Relaxed structures: SrAg2S2

A uniaxial stress strained SrAg2S2 along [100]. Positive strain is tensile. Indices refer to the conventional cell of the ordered crystal (I41/amd). The atoms and the rest of the lattice relaxed, so that the only stress is the imposed one.

SrAg2S2 (I41/amd), relaxed in PBEsol (VASP):
{"group": "I4_1/amd", "origin": 2, "cell": {"a": 6.014, "c": 12.683}, "sites": [["Ag", "8d", 0, 0, 0.5], ["S", "8e", 0, 0.25, 0.107], ["Sr", "4a", 0, 0.25, 0.875]]}

SrAg2S2 (I41/amd), -0.75% uniaxial strain along [100], relaxed in HSE06 (VASP):
{"group": "Imma", "cell": {"a": 6.113, "b": 6.166, "c": 12.831}, "sites": [["Ag", "4b", 0, 0, 0.5], ["Ag", "4c", 0.25, 0.25, 0.25], ["S", "4e", 0, 0.25, 0.1074], ["S", "4e", 0, 0.25, 0.6421], ["Sr", "4e", 0, 0.25, 0.875]]}

SrAg2S2 (I41/amd), -0.75% uniaxial strain along [100], relaxed in PBEsol (VASP):
{"group": "Imma", "cell": {"a": 5.968, "b": 6.018, "c": 12.705}, "sites": [["Ag", "4b", 0, 0, 0.5], ["Ag", "4c", 0.25, 0.25, 0.25], ["S", "4e", 0, 0.25, 0.1065], ["S", "4e", 0, 0.25, 0.643], ["Sr", "4e", 0, 0.25, 0.875]]}

SrAg2S2 (I41/amd), -0.75% uniaxial strain along [100], relaxed in r2SCAN (VASP):
{"group": "Imma", "cell": {"a": 6.061, "b": 6.112, "c": 12.846}, "sites": [["Ag", "4b", 0, 0, 0.5], ["Ag", "4c", 0.25, 0.25, 0.25], ["S", "4e", 0, 0.25, 0.1068], ["S", "4e", 0, 0.25, 0.6427], ["Sr", "4e", 0, 0.25, 0.875]]}

SrAg2S2 (I41/amd), +0.75% uniaxial strain along [100], relaxed in HSE06 (VASP):
{"group": "Imma", "cell": {"a": 6.153, "b": 6.206, "c": 12.786}, "sites": [["Ag", "4b", 0, 0, 0.5], ["Ag", "4c", 0.25, 0.25, 0.25], ["S", "4e", 0, 0.25, 0.1078], ["S", "4e", 0, 0.25, 0.6417], ["Sr", "4e", 0, 0.25, 0.875]]}

SrAg2S2 (I41/amd), +0.75% uniaxial strain along [100], relaxed in PBEsol (VASP):
{"group": "Imma", "cell": {"a": 6.009, "b": 6.059, "c": 12.661}, "sites": [["Ag", "4b", 0, 0, 0.5], ["Ag", "4c", 0.25, 0.25, 0.25], ["S", "4e", 0, 0.25, 0.1069], ["S", "4e", 0, 0.25, 0.6425], ["Sr", "4e", 0, 0.25, 0.875]]}

SrAg2S2 (I41/amd), +0.75% uniaxial strain along [100], relaxed in r2SCAN (VASP):
{"group": "Imma", "cell": {"a": 6.101, "b": 6.152, "c": 12.8}, "sites": [["Ag", "4b", 0, 0, 0.5], ["Ag", "4c", 0.25, 0.25, 0.25], ["S", "4e", 0, 0.25, 0.1072], ["S", "4e", 0, 0.25, 0.6422], ["Sr", "4e", 0, 0.25, 0.875]]}

SrAg2S2 (I41/amd), +1.5% uniaxial strain along [100], relaxed in HSE06 (VASP):
{"group": "Imma", "cell": {"a": 6.147, "b": 6.252, "c": 12.763}, "sites": [["Ag", "4b", 0, 0, 0.5], ["Ag", "4c", 0.25, 0.25, 0.25], ["S", "4e", 0, 0.25, 0.1077], ["S", "4e", 0, 0.25, 0.6412], ["Sr", "4e", 0, 0.25, 0.875]]}

SrAg2S2 (I41/amd), +1.5% uniaxial strain along [100], relaxed in r2SCAN (VASP):
{"group": "Imma", "cell": {"a": 6.096, "b": 6.198, "c": 12.777}, "sites": [["Ag", "4b", 0, 0, 0.5], ["Ag", "4c", 0.25, 0.25, 0.25], ["S", "4e", 0, 0.25, 0.1072], ["S", "4e", 0, 0.25, 0.6418], ["Sr", "4e", 0, 0.25, 0.875]]}

SrAg2S2 (I41/amd), +1.5% uniaxial strain along [100], other dimensions held, relaxed in HSE06 (VASP):
{"group": "Imma", "cell": {"a": 6.16, "b": 6.252, "c": 12.808}, "sites": [["Ag", "4b", 0, 0, 0.5], ["Ag", "4c", 0.25, 0.25, 0.25], ["S", "4e", 0, 0.25, 0.1081], ["S", "4e", 0, 0.25, 0.641], ["Sr", "4e", 0, 0.25, 0.875]]}

SrAg2S2 (I41/amd), +1.5% uniaxial strain along [100], other dimensions held, relaxed in PBEsol (VASP):
{"group": "Imma", "cell": {"a": 6.014, "b": 6.104, "c": 12.683}, "sites": [["Ag", "4b", 0, 0, 0.5], ["Ag", "4c", 0.25, 0.25, 0.25], ["S", "4e", 0, 0.25, 0.1072], ["S", "4e", 0, 0.25, 0.6418], ["Sr", "4e", 0, 0.25, 0.875]]}

SrAg2S2 (I41/amd), +1.5% uniaxial strain along [100], other dimensions held, relaxed in r2SCAN (VASP):
{"group": "Imma", "cell": {"a": 6.106, "b": 6.198, "c": 12.823}, "sites": [["Ag", "4b", 0, 0, 0.5], ["Ag", "4c", 0.25, 0.25, 0.25], ["S", "4e", 0, 0.25, 0.1075], ["S", "4e", 0, 0.25, 0.6415], ["Sr", "4e", 0, 0.25, 0.875]]}
